Relaxed structures from a DFT study of O at the coincidence interface of Cu(111) with C-terminated 3C-SiC(-1-1-1)

They can include metastable forms and reference structures, such as a clean host or a free molecule. Learned potentials proposed many of the starting structures, and made any amorphous part.

A periodic cell (Cu108O), relaxed in r2SCAN:
109
Lattice="10.727 0 0 0 10.727 0 0 0 10.727" pbc="T T T"
O 1.786 1.789 1.788
Cu 3.75 1.785 1.786
Cu 7.149 1.789 1.788
Cu 10.549 1.793 1.789
Cu 5.387 3.6 1.788
Cu 8.908 3.603 1.788
Cu 1.787 3.756 1.788
Cu 3.6 5.393 1.787
Cu 7.147 5.376 1.788
Cu 10.701 5.391 1.79
Cu 1.786 7.152 1.788
Cu 5.372 7.154 1.788
Cu 8.926 7.151 1.788
Cu 3.598 8.914 1.785
Cu 7.151 8.929 1.788
Cu 10.699 8.912 1.788
Cu 1.785 10.549 1.787
Cu 5.391 10.702 1.787
Cu 8.912 10.705 1.787
Cu 5.387 1.786 3.601
Cu 8.909 1.79 3.601
Cu 3.595 3.598 3.598
Cu 7.146 3.586 3.585
Cu 10.703 3.598 3.599
Cu 1.787 5.392 3.603
Cu 5.369 5.375 3.583
Cu 8.927 5.373 3.584
Cu 3.583 7.154 3.585
Cu 7.149 7.153 3.581
Cu 10.716 7.152 3.586
Cu 1.784 8.914 3.601
Cu 5.37 8.932 3.583
Cu 8.929 8.931 3.584
Cu 3.594 10.706 3.598
Cu 7.151 10.719 3.585
Cu 10.704 10.708 3.599
Cu 1.785 1.787 3.752
Cu 3.598 1.788 5.391
Cu 7.148 1.789 5.374
Cu 10.701 1.789 5.393
Cu 1.787 3.6 5.391
Cu 5.368 3.585 5.372
Cu 8.927 3.584 5.373
Cu 3.581 5.374 5.373
Cu 7.147 5.371 5.368
Cu 10.716 5.373 5.372
Cu 1.786 7.154 5.376
Cu 5.366 7.154 5.369
Cu 8.932 7.152 5.368
Cu 3.58 8.932 5.373
Cu 7.149 8.935 5.369
Cu 10.717 8.932 5.374
Cu 1.785 10.703 5.393
Cu 5.37 10.718 5.373
Cu 8.929 10.72 5.373
Cu 3.582 3.587 7.15
Cu 1.785 5.375 7.15
Cu 1.786 1.789 7.151
Cu 5.371 1.789 7.151
Cu 8.927 1.789 7.152
Cu 7.148 3.583 7.15
Cu 10.717 3.586 7.151
Cu 5.366 5.371 7.15
Cu 8.931 5.37 7.15
Cu 3.578 7.153 7.151
Cu 7.149 7.152 7.151
Cu 10.72 7.152 7.151
Cu 1.786 8.93 7.153
Cu 5.367 8.935 7.152
Cu 8.932 8.934 7.152
Cu 3.582 10.718 7.152
Cu 7.15 10.722 7.152
Cu 10.716 10.718 7.153
Cu 3.597 1.789 8.909
Cu 7.15 1.789 8.928
Cu 10.7 1.79 8.911
Cu 1.786 3.601 8.909
Cu 5.369 3.585 8.929
Cu 8.928 3.586 8.929
Cu 3.582 5.373 8.928
Cu 7.149 5.37 8.933
Cu 10.718 5.373 8.929
Cu 1.785 7.151 8.927
Cu 5.366 7.153 8.934
Cu 8.932 7.151 8.934
Cu 3.582 8.932 8.93
Cu 7.151 8.934 8.934
Cu 10.717 8.931 8.93
Cu 1.784 10.705 8.911
Cu 5.371 10.72 8.929
Cu 8.93 10.72 8.93
Cu 1.786 1.791 10.55
Cu 5.389 1.788 10.701
Cu 8.911 1.792 10.701
Cu 3.595 3.598 10.703
Cu 7.148 3.586 10.717
Cu 10.704 3.599 10.704
Cu 1.787 5.391 10.701
Cu 5.369 5.374 10.718
Cu 8.928 5.372 10.719
Cu 3.583 7.153 10.717
Cu 7.15 7.152 10.722
Cu 10.716 7.15 10.717
Cu 1.785 8.913 10.699
Cu 5.372 8.932 10.718
Cu 8.929 8.93 10.719
Cu 3.596 10.707 10.703
Cu 7.152 10.719 10.717
Cu 10.704 10.707 10.704

A periodic cell (Cu107O), relaxed in r2SCAN:
108
Lattice="10.727 0 0 0 10.727 0 0 0 10.727" pbc="T T T"
O 7.143 0.973 0.002
Cu 1.783 1.779 0.002
Cu 5.322 1.793 0.004
Cu 8.975 1.79 0.001
Cu 3.572 3.566 0.003
Cu 7.151 3.639 0.003
Cu 10.722 3.566 0.003
Cu 1.784 5.351 0.002
Cu 5.354 5.365 0.003
Cu 8.944 5.366 0.002
Cu 0.001 7.142 0.003
Cu 3.569 7.14 0.002
Cu 7.148 7.16 0.002
Cu 1.787 8.93 0.002
Cu 5.37 8.937 0.002
Cu 8.924 8.939 0
Cu 3.572 10.714 0.002
Cu 10.725 10.71 0.002
Cu 3.571 1.781 1.792
Cu 7.149 1.792 1.83
Cu 10.724 1.779 1.791
Cu 1.782 3.574 1.792
Cu 5.357 3.582 1.796
Cu 8.941 3.582 1.795
Cu -0.001 5.366 1.792
Cu 3.57 5.365 1.792
Cu 7.149 5.365 1.799
Cu 1.785 7.153 1.79
Cu 5.364 7.153 1.788
Cu 8.933 7.154 1.787
Cu 3.579 8.936 1.787
Cu 7.147 8.939 1.78
Cu 10.721 8.936 1.785
Cu 1.785 10.72 1.79
Cu 5.357 10.705 1.797
Cu 8.941 10.702 1.796
Cu 1.784 1.784 3.577
Cu 5.361 1.78 3.58
Cu 8.937 1.78 3.58
Cu 3.571 3.574 3.58
Cu 7.15 3.565 3.579
Cu 10.724 3.573 3.579
Cu 1.784 5.362 3.578
Cu 5.359 5.366 3.581
Cu 8.938 5.365 3.581
Cu 7.15 7.143 3.583
Cu 3.574 7.151 3.578
Cu 10.723 7.152 3.577
Cu 1.785 8.935 3.578
Cu 5.365 8.935 3.575
Cu 8.931 8.936 3.574
Cu -0.001 10.722 3.58
Cu 3.571 10.722 3.581
Cu 7.149 10.712 3.58
Cu 3.575 1.784 5.366
Cu 7.149 1.778 5.365
Cu 10.722 1.784 5.366
Cu 1.785 3.571 5.365
Cu 5.36 3.573 5.365
Cu 8.938 3.573 5.365
Cu 3.572 5.362 5.365
Cu 7.148 5.35 5.365
Cu 10.725 5.362 5.366
Cu 1.785 7.148 5.365
Cu 5.361 7.154 5.367
Cu 8.936 7.153 5.366
Cu 3.574 8.935 5.367
Cu 7.149 8.931 5.367
Cu 10.723 8.935 5.366
Cu 1.786 10.723 5.366
Cu 5.362 10.72 5.367
Cu 8.935 10.721 5.366
Cu 7.148 7.141 7.148
Cu -0.001 10.722 7.15
Cu 1.786 1.784 7.156
Cu 5.359 1.781 7.152
Cu 8.936 1.781 7.151
Cu 3.571 3.574 7.152
Cu 7.149 3.565 7.153
Cu 10.726 3.574 7.152
Cu 1.785 5.362 7.153
Cu 5.359 5.364 7.151
Cu 8.938 5.365 7.15
Cu 3.575 7.149 7.155
Cu 10.724 7.151 7.155
Cu 1.786 8.935 7.154
Cu 5.366 8.936 7.158
Cu 8.933 8.936 7.159
Cu 3.572 10.721 7.152
Cu 7.147 10.715 7.152
Cu 3.572 1.782 8.94
Cu 7.15 1.793 8.903
Cu 10.725 1.78 8.94
Cu 1.784 3.574 8.94
Cu 5.358 3.581 8.937
Cu 8.94 3.582 8.936
Cu 3.571 5.364 8.94
Cu 7.149 5.364 8.935
Cu 10.726 5.367 8.939
Cu 1.787 7.154 8.942
Cu 5.363 7.152 8.944
Cu 8.932 7.153 8.944
Cu 3.579 8.936 8.946
Cu 10.721 8.935 8.946
Cu 1.787 10.72 8.941
Cu 5.356 10.704 8.936
Cu 8.942 10.704 8.935
Cu 7.147 8.938 8.95

A periodic cell (Cu108O), relaxed in r2SCAN:
109
Lattice="10.727 0 0 0 10.727 0 0 0 10.727" pbc="T T T"
O 0.897 0.907 0.901
Cu 3.611 1.801 1.799
Cu 7.149 1.796 1.792
Cu 1.8 3.615 1.801
Cu 5.373 3.588 1.793
Cu 8.881 3.637 1.798
Cu 3.586 5.377 1.795
Cu 7.138 5.379 1.794
Cu 10.723 5.369 1.793
Cu 5.377 7.141 1.794
Cu 8.929 7.142 1.794
Cu 1.792 7.151 1.792
Cu 3.634 8.885 1.797
Cu 7.141 8.932 1.793
Cu 10.715 8.905 1.801
Cu 5.366 10.724 1.793
Cu 8.904 10.718 1.801
Cu 10.549 1.964 1.965
Cu 1.957 10.551 1.959
Cu 1.799 1.801 3.613
Cu 5.374 1.796 3.585
Cu 8.881 1.8 3.636
Cu 3.577 3.579 3.579
Cu 7.135 3.593 3.591
Cu 10.719 3.636 3.635
Cu 1.794 5.377 3.587
Cu 5.363 5.367 3.583
Cu 8.925 5.383 3.591
Cu 3.589 7.14 3.59
Cu 10.722 7.143 3.587
Cu 7.151 7.154 3.584
Cu 1.796 8.885 3.635
Cu 5.379 8.929 3.591
Cu 8.938 8.938 3.58
Cu 3.631 10.723 3.632
Cu 7.14 10.724 3.586
Cu 10.715 10.716 3.614
Cu 3.584 1.797 5.375
Cu 7.139 1.796 5.378
Cu 10.724 1.793 5.367
Cu 1.794 3.588 5.375
Cu 5.364 3.586 5.364
Cu 8.925 3.593 5.379
Cu 3.583 5.367 5.364
Cu 7.146 5.371 5.369
Cu 10.722 5.38 5.379
Cu 1.794 7.141 5.377
Cu 5.368 7.15 5.368
Cu 8.932 7.154 5.366
Cu 3.59 8.928 5.378
Cu 7.151 8.934 5.365
Cu 10.722 8.931 5.377
Cu 1.792 10.725 5.366
Cu 5.376 10.724 5.377
Cu 8.93 10.722 5.377
Cu 1.791 1.796 7.148
Cu 5.377 1.796 7.138
Cu 8.931 1.796 7.141
Cu 3.591 3.594 7.135
Cu 10.721 3.588 7.14
Cu 1.793 5.378 7.137
Cu 5.369 5.371 7.146
Cu 7.148 7.149 7.147
Cu 10.722 7.143 7.141
Cu 1.793 8.932 7.139
Cu 8.927 8.928 7.138
Cu 3.585 10.724 7.139
Cu 7.14 10.724 7.14
Cu 10.724 10.726 7.149
Cu 7.152 3.586 7.151
Cu 8.933 5.367 7.151
Cu 3.584 7.153 7.15
Cu 5.365 8.935 7.151
Cu 3.633 1.8 8.88
Cu 7.141 1.796 8.93
Cu 10.715 1.802 8.903
Cu 1.798 3.636 8.88
Cu 5.379 3.592 8.925
Cu 8.937 3.58 8.937
Cu 3.591 5.382 8.924
Cu 7.151 5.367 8.932
Cu 10.722 5.377 8.929
Cu 1.794 7.142 8.929
Cu 8.927 7.138 8.926
Cu 5.366 7.154 8.932
Cu 3.579 8.938 8.936
Cu 7.139 8.928 8.926
Cu 10.719 8.887 8.883
Cu 1.802 10.718 8.902
Cu 5.375 10.723 8.928
Cu 8.888 10.723 8.885
Cu 1.96 1.962 10.548
Cu 10.563 10.557 10.559
Cu 5.365 1.794 10.723
Cu 8.904 1.802 10.715
Cu 3.632 3.636 10.718
Cu 7.14 3.588 10.722
Cu 10.716 3.616 10.715
Cu 1.793 5.369 10.723
Cu 5.377 5.38 10.722
Cu 8.929 5.377 10.722
Cu 3.587 7.142 10.722
Cu 7.141 7.143 10.722
Cu 10.723 7.151 10.722
Cu 1.801 8.904 10.714
Cu 5.376 8.931 10.722
Cu 8.885 8.887 10.719
Cu 3.612 10.716 10.714
Cu 7.15 10.726 10.723

A periodic cell (C36Cu90OSi36), relaxed in r2SCAN with the first 31 atoms held:
163
Lattice="8.8487 2.1895 0 -6.3205 6.5684 0 0 0 24.6943" pbc="T T T"
C 0.001 0.001 20.831
C 5.888 1.471 20.833
C -2.095 2.19 20.832
C 0.859 2.926 20.833
C 3.794 3.65 20.831
C -1.263 5.11 20.837
C 1.683 5.849 20.832
C 4.634 6.554 20.833
C -3.376 7.291 20.832
Si -0.4 1.711 21.481
Si 2.542 2.426 21.503
Si 5.48 3.178 21.503
Si -2.523 3.886 21.495
Si 0.427 4.63 21.495
Si 3.36 5.346 21.503
Si -4.638 6.063 21.481
Si -1.692 6.813 21.495
Si 1.25 7.556 21.481
Cu 0.001 0.001 23.526
Cu -1.202 2.199 23.702
Cu 1.297 2.203 23.661
Cu 3.759 2.185 23.695
Cu 6.296 2.212 23.661
Cu 2.542 4.413 23.695
Cu 5.08 4.353 23.695
Cu -3.814 6.512 23.702
Cu 3.789 6.536 23.661
Cu 1.228 6.618 23.702
Cu -2.509 4.327 23.794
Cu 0.038 4.422 23.794
Cu -1.317 6.581 23.794
Cu -5.102 5.828 1.045
Cu 2.508 1.449 1.088
Cu -0.012 1.453 1.051
Cu 5.027 1.483 1.11
Cu -1.279 3.646 1.119
Cu 1.251 3.636 1.111
Cu 3.762 3.65 1.108
Cu 6.296 3.664 1.09
Cu -2.566 5.83 1.117
Cu 2.482 5.836 1.09
Cu 5.008 5.831 1.107
Cu -0.034 5.852 1.121
Cu 1.232 8.046 1.052
Cu 1.209 0.722 3.127
Cu 7.535 2.923 3.132
Cu -3.86 5.108 3.147
Cu 2.467 7.301 3.13
Cu -2.586 2.922 3.159
Cu -0.047 2.907 3.154
Cu 2.482 2.909 3.163
Cu 5.006 2.932 3.164
Cu -1.318 5.108 3.167
Cu 1.209 5.101 3.161
Cu 3.726 5.106 3.16
Cu -2.578 7.3 3.159
Cu -0.05 7.311 3.152
Cu -1.348 2.185 5.211
Cu 1.187 2.178 5.209
Cu 3.72 2.187 5.223
Cu 6.244 2.193 5.213
Cu 8.766 2.186 5.2
Cu -2.618 4.381 5.21
Cu -0.081 4.367 5.217
Cu 2.445 4.368 5.223
Cu 4.97 4.386 5.22
Cu -3.877 6.569 5.203
Cu -1.34 6.569 5.211
Cu 1.183 6.564 5.206
Cu 3.704 6.566 5.206
Cu -0.109 1.454 7.261
Cu 2.431 1.461 7.273
Cu 4.964 1.456 7.282
Cu -1.385 3.648 7.265
Cu 1.159 3.633 7.279
Cu 3.697 3.651 7.282
Cu 6.208 3.651 7.279
Cu -5.165 5.835 7.256
Cu -0.104 5.828 7.265
Cu 2.423 5.832 7.274
Cu 4.943 5.849 7.289
Cu -2.636 5.85 7.265
Cu 1.161 8.021 7.264
Cu 1.136 0.742 9.309
Cu -0.155 2.896 9.313
Cu 2.416 2.908 9.331
Cu 7.459 2.912 9.328
Cu -3.934 5.149 9.341
Cu -1.427 5.115 9.307
Cu 1.128 5.075 9.32
Cu -2.643 7.328 9.35
Cu -0.105 7.266 9.331
Cu 2.405 7.3 9.335
Cu -2.682 2.932 9.353
Cu 4.941 2.914 9.357
Cu 3.653 5.109 9.354
Cu 8.755 2.225 11.343
Cu -0.321 4.408 11.335
Cu 6.214 2.073 11.376
Cu -1.52 2.151 11.367
Cu 2.376 4.344 11.423
Cu 4.876 4.329 11.444
Cu -2.747 4.43 11.433
Cu 1.202 6.476 11.384
Cu -1.39 6.558 11.413
Cu 3.703 6.6 11.403
Cu -3.922 6.704 11.376
Cu 3.652 2.192 11.486
O 0.901 2.975 11.922
C 3.816 3.637 13.229
C -1.23 5.102 13.231
C 2.992 0.745 13.251
C -2.077 2.183 13.292
C -4.169 4.382 13.256
C 1.721 5.821 13.264
C -6.284 6.567 13.309
C -0.387 8.008 13.285
C 0.874 2.923 13.371
Si -0.408 1.674 13.917
Si 2.579 2.42 13.922
Si 5.509 3.147 13.865
Si -2.492 3.884 13.883
Si 0.442 4.654 13.935
Si 3.407 5.348 13.857
Si -4.599 6.088 13.864
Si -1.657 6.806 13.884
Si 1.304 7.534 13.868
C -0.4 1.704 15.81
C 2.556 2.433 15.806
C 5.497 3.158 15.78
C -2.503 3.895 15.787
C 0.439 4.63 15.815
C 3.398 5.348 15.771
C -4.604 6.084 15.782
C -1.663 6.807 15.789
C 1.288 7.537 15.786
Si 1.287 1.211 16.418
Si 4.24 1.943 16.42
Si 7.182 2.67 16.413
Si -0.824 3.407 16.426
Si 2.133 4.142 16.417
Si 5.08 4.862 16.405
Si -2.928 5.594 16.416
Si 0.021 6.334 16.427
Si 2.975 7.055 16.401
C 1.279 1.215 18.312
C 4.225 1.944 18.313
C 7.175 2.675 18.309
C -0.826 3.408 18.317
C 2.123 4.141 18.311
C 5.073 4.862 18.305
C -2.937 5.591 18.312
C 0.01 6.332 18.318
C 2.965 7.054 18.302
Si 5.908 1.465 18.942
Si -2.09 2.19 18.937
Si 0.861 2.92 18.938
Si 3.806 3.649 18.937
Si -4.203 4.373 18.935
Si -1.253 5.11 18.945
Si 1.695 5.845 18.937
Si -6.309 6.567 18.928
Si -3.36 7.292 18.938

A periodic cell (C36Cu90OSi36), relaxed in r2SCAN with the first 31 atoms held:
163
Lattice="8.8487 2.1895 0 -6.3205 6.5684 0 0 0 24.6943" pbc="T T T"
C 0.001 0.001 20.831
C 5.888 1.471 20.833
C -2.095 2.19 20.832
C 0.859 2.926 20.833
C 3.794 3.65 20.831
C -1.263 5.11 20.837
C 1.683 5.849 20.832
C 4.634 6.554 20.833
C -3.376 7.291 20.832
Si -0.4 1.711 21.481
Si 2.542 2.426 21.503
Si 5.48 3.178 21.503
Si -2.523 3.886 21.495
Si 0.427 4.63 21.495
Si 3.36 5.346 21.503
Si -4.638 6.063 21.481
Si -1.692 6.813 21.495
Si 1.25 7.556 21.481
Cu 0.001 0.001 23.526
Cu -1.202 2.199 23.702
Cu 1.297 2.203 23.661
Cu 3.759 2.185 23.695
Cu 6.296 2.212 23.661
Cu 2.542 4.413 23.695
Cu 5.08 4.353 23.695
Cu -3.814 6.512 23.702
Cu 3.789 6.536 23.661
Cu 1.228 6.618 23.702
Cu -2.509 4.327 23.794
Cu 0.038 4.422 23.794
Cu -1.317 6.581 23.794
Cu 0.006 1.43 1.049
Cu -5.083 5.805 1.049
Cu 2.527 1.426 1.091
Cu 5.047 1.46 1.111
Cu -1.261 3.625 1.119
Cu 1.27 3.615 1.108
Cu 3.781 3.627 1.106
Cu 6.314 3.642 1.09
Cu -2.547 5.808 1.119
Cu -0.015 5.831 1.122
Cu 2.499 5.814 1.09
Cu 5.026 5.808 1.107
Cu 1.25 8.024 1.055
Cu 1.244 0.677 3.129
Cu 7.57 2.879 3.132
Cu 2.502 7.257 3.133
Cu -2.549 2.879 3.159
Cu -0.011 2.864 3.153
Cu 2.517 2.867 3.159
Cu 5.042 2.888 3.162
Cu -3.823 5.062 3.152
Cu -1.283 5.066 3.17
Cu 1.242 5.059 3.164
Cu 3.76 5.064 3.159
Cu -2.541 7.256 3.162
Cu -0.016 7.267 3.158
Cu -1.295 2.121 5.211
Cu 1.241 2.113 5.207
Cu 3.769 2.123 5.218
Cu 6.294 2.131 5.214
Cu -2.561 4.316 5.213
Cu -0.031 4.303 5.22
Cu 2.495 4.306 5.222
Cu 5.022 4.322 5.215
Cu -3.82 6.501 5.205
Cu -1.288 6.503 5.223
Cu 1.233 6.5 5.213
Cu 3.752 6.502 5.209
Cu 2.498 8.691 5.202
Cu -0.039 1.371 7.266
Cu 2.502 1.361 7.276
Cu 5.023 1.376 7.276
Cu 1.225 3.544 7.271
Cu -1.311 3.558 7.283
Cu 3.759 3.558 7.278
Cu 6.274 3.568 7.276
Cu -0.032 5.737 7.283
Cu 2.486 5.746 7.277
Cu -5.089 5.756 7.256
Cu -2.558 5.751 7.284
Cu 5.015 5.762 7.272
Cu 1.226 7.94 7.263
Cu 1.214 0.623 9.333
Cu -2.607 2.824 9.343
Cu -0.068 2.799 9.339
Cu 2.491 2.779 9.322
Cu 7.522 2.802 9.327
Cu -3.845 5.027 9.338
Cu 1.217 4.972 9.334
Cu 3.744 5.011 9.32
Cu -0.029 7.169 9.319
Cu 2.478 7.204 9.309
Cu 5.012 2.81 9.362
Cu -1.297 4.986 9.358
Cu -2.534 7.185 9.354
Cu 2.458 8.664 11.346
Cu 6.267 1.942 11.368
Cu -1.448 2.04 11.37
Cu 1.137 2.107 11.389
Cu 2.549 4.15 11.353
Cu -2.621 4.298 11.42
Cu -1.216 6.367 11.42
Cu -3.822 6.524 11.389
Cu 3.77 6.523 11.379
Cu 3.75 2.006 11.469
Cu -0.102 4.196 11.454
Cu 4.969 4.228 11.462
O 1.829 5.898 11.917
C 3.799 3.687 13.238
C -1.239 5.134 13.216
C 0.01 0.033 13.311
C 2.967 0.771 13.258
C 5.91 1.472 13.281
C -2.116 2.217 13.284
C 0.841 2.966 13.252
C -4.193 4.415 13.267
C 1.729 5.879 13.365
Si -0.42 1.734 13.865
Si 2.53 2.472 13.858
Si 5.484 3.176 13.87
Si -2.511 3.919 13.881
Si 0.425 4.647 13.916
Si 3.428 5.376 13.94
Si -4.625 6.118 13.872
Si -1.676 6.837 13.877
Si 1.27 7.601 13.914
C -0.415 1.731 15.783
C 2.536 2.46 15.771
C 5.484 3.181 15.783
C -2.513 3.918 15.786
C 0.431 4.647 15.801
C 3.395 5.372 15.817
C -4.62 6.106 15.785
C -1.677 6.826 15.783
C 1.273 7.564 15.808
Si 1.271 1.24 16.402
Si 4.219 1.964 16.404
Si 7.171 2.701 16.414
Si -0.833 3.425 16.42
Si 2.12 4.154 16.419
Si 5.08 4.881 16.423
Si -2.941 5.615 16.416
Si 0.006 6.35 16.423
Si 2.964 7.082 16.419
C 1.27 1.23 18.303
C 4.214 1.956 18.304
C 7.169 2.691 18.31
C -0.832 3.42 18.314
C 2.115 4.151 18.312
C 5.071 4.874 18.315
C -2.944 5.603 18.311
C 0.002 6.341 18.315
C 2.958 7.069 18.312
Si 0.006 0.013 18.929
Si 2.952 0.736 18.935
Si 5.9 1.477 18.936
Si -2.093 2.202 18.941
Si 0.854 2.931 18.937
Si 3.8 3.659 18.937
Si -4.209 4.385 18.939
Si -1.259 5.12 18.945
Si 1.688 5.855 18.938

A periodic cell (C36Cu90OSi36), relaxed in r2SCAN with the first 31 atoms held:
163
Lattice="8.8487 2.1895 0 -6.3205 6.5684 0 0 0 24.6943" pbc="T T T"
C 0.001 0.001 20.831
C 5.888 1.471 20.833
C -2.095 2.19 20.832
C 0.859 2.926 20.833
C 3.794 3.65 20.831
C -1.263 5.11 20.837
C 1.683 5.849 20.832
C 4.634 6.554 20.833
C -3.376 7.291 20.832
Si -0.4 1.711 21.481
Si 2.542 2.426 21.503
Si 5.48 3.178 21.503
Si -2.523 3.886 21.495
Si 0.427 4.63 21.495
Si 3.36 5.346 21.503
Si -4.638 6.063 21.481
Si -1.692 6.813 21.495
Si 1.25 7.556 21.481
Cu 0.001 0.001 23.526
Cu -1.202 2.199 23.702
Cu 1.297 2.203 23.661
Cu 3.759 2.185 23.695
Cu 6.296 2.212 23.661
Cu 2.542 4.413 23.695
Cu 5.08 4.353 23.695
Cu -3.814 6.512 23.702
Cu 3.789 6.536 23.661
Cu 1.228 6.618 23.702
Cu -2.509 4.327 23.794
Cu 0.038 4.422 23.794
Cu -1.317 6.581 23.794
Cu 1.305 8.079 1.048
Cu 0.057 1.484 1.054
Cu 2.578 1.478 1.091
Cu 5.1 1.511 1.108
Cu -1.211 3.677 1.123
Cu 1.322 3.668 1.109
Cu 3.833 3.681 1.11
Cu 6.366 3.697 1.093
Cu -5.031 5.857 1.056
Cu -2.498 5.858 1.124
Cu 0.038 5.882 1.119
Cu 2.555 5.866 1.09
Cu 5.077 5.861 1.115
Cu 1.347 0.779 3.136
Cu 7.67 2.98 3.134
Cu 2.602 7.356 3.135
Cu -2.453 2.979 3.169
Cu 0.088 2.964 3.157
Cu 2.616 2.966 3.164
Cu 5.141 2.987 3.163
Cu -3.725 5.162 3.161
Cu -1.183 5.165 3.17
Cu 1.343 5.159 3.163
Cu 3.86 5.163 3.167
Cu -2.441 7.356 3.164
Cu 0.087 7.369 3.15
Cu 0.119 0.082 5.202
Cu -1.149 2.27 5.218
Cu 1.386 2.263 5.219
Cu 3.92 2.27 5.226
Cu 6.444 2.277 5.214
Cu 2.643 4.449 5.228
Cu -2.415 4.464 5.221
Cu 0.117 4.451 5.22
Cu 5.165 4.463 5.228
Cu -3.672 6.65 5.213
Cu 1.384 6.648 5.212
Cu 3.902 6.65 5.219
Cu -1.135 6.651 5.214
Cu 0.152 1.566 7.272
Cu 2.694 1.566 7.276
Cu 5.227 1.566 7.285
Cu 1.415 3.745 7.289
Cu 3.947 3.747 7.307
Cu -1.116 3.761 7.285
Cu 6.465 3.764 7.28
Cu 0.168 5.939 7.28
Cu 2.686 5.928 7.273
Cu -4.896 5.952 7.265
Cu -2.359 5.955 7.274
Cu 5.207 5.95 7.284
Cu 1.429 8.134 7.27
Cu 1.442 0.863 9.333
Cu 0.161 3.04 9.343
Cu 7.771 3.056 9.315
Cu -3.59 5.278 9.329
Cu -1.054 5.265 9.342
Cu 0.236 7.424 9.338
Cu 2.75 7.416 9.303
Cu 2.707 3.024 9.365
Cu 5.264 3.048 9.371
Cu -2.355 3.075 9.354
Cu 1.476 5.214 9.354
Cu 3.989 5.234 9.366
Cu -2.312 7.446 9.351
Cu -1.119 2.34 11.397
Cu 1.358 2.349 11.385
Cu 6.6 2.282 11.417
Cu 0.205 4.536 11.417
Cu -2.255 4.647 11.4
Cu 1.609 6.63 11.382
Cu 4.122 6.749 11.363
Cu -3.578 6.839 11.359
Cu -0.973 6.771 11.444
Cu 4.01 2.389 11.453
Cu 2.781 4.495 11.454
Cu 5.315 4.54 11.471
O 2.348 8.598 11.902
C 3.756 3.628 13.243
C 6.703 4.354 13.236
C -1.287 5.097 13.239
C 2.906 0.719 13.293
C 0.789 2.893 13.262
C 1.658 5.807 13.278
C 4.608 6.555 13.291
C -0.448 7.995 13.254
C 2.467 8.706 13.346
Si -0.469 1.69 13.9
Si 2.485 2.417 13.87
Si 5.445 3.133 13.858
Si -2.553 3.875 13.864
Si 0.389 4.599 13.887
Si 3.348 5.336 13.877
Si -4.653 6.059 13.904
Si -1.728 6.793 13.876
Si 1.205 7.483 13.95
C -0.452 1.685 15.794
C 2.499 2.423 15.781
C 5.453 3.144 15.77
C -2.546 3.877 15.776
C 0.394 4.605 15.789
C 3.349 5.334 15.785
C -4.664 6.067 15.801
C -1.711 6.794 15.784
C 1.231 7.513 15.825
Si 1.241 1.205 16.413
Si 4.187 1.932 16.405
Si 7.133 2.659 16.418
Si -0.867 3.391 16.418
Si 2.084 4.123 16.413
Si 5.038 4.849 16.404
Si -2.972 5.578 16.414
Si -0.034 6.302 16.431
Si 2.929 7.034 16.422
C 1.25 1.209 18.308
C 4.196 1.937 18.304
C 7.148 2.667 18.311
C -0.853 3.398 18.312
C 2.094 4.132 18.309
C 5.048 4.853 18.304
C -2.963 5.581 18.309
C -0.02 6.315 18.32
C 2.937 7.044 18.313
Si 5.882 1.456 18.938
Si 0.837 2.913 18.938
Si 3.781 3.642 18.935
Si 6.735 4.372 18.938
Si -1.278 5.099 18.947
Si 1.669 5.834 18.94
Si 4.622 6.554 18.937
Si -3.385 7.286 18.935
Si 2.516 8.75 18.93
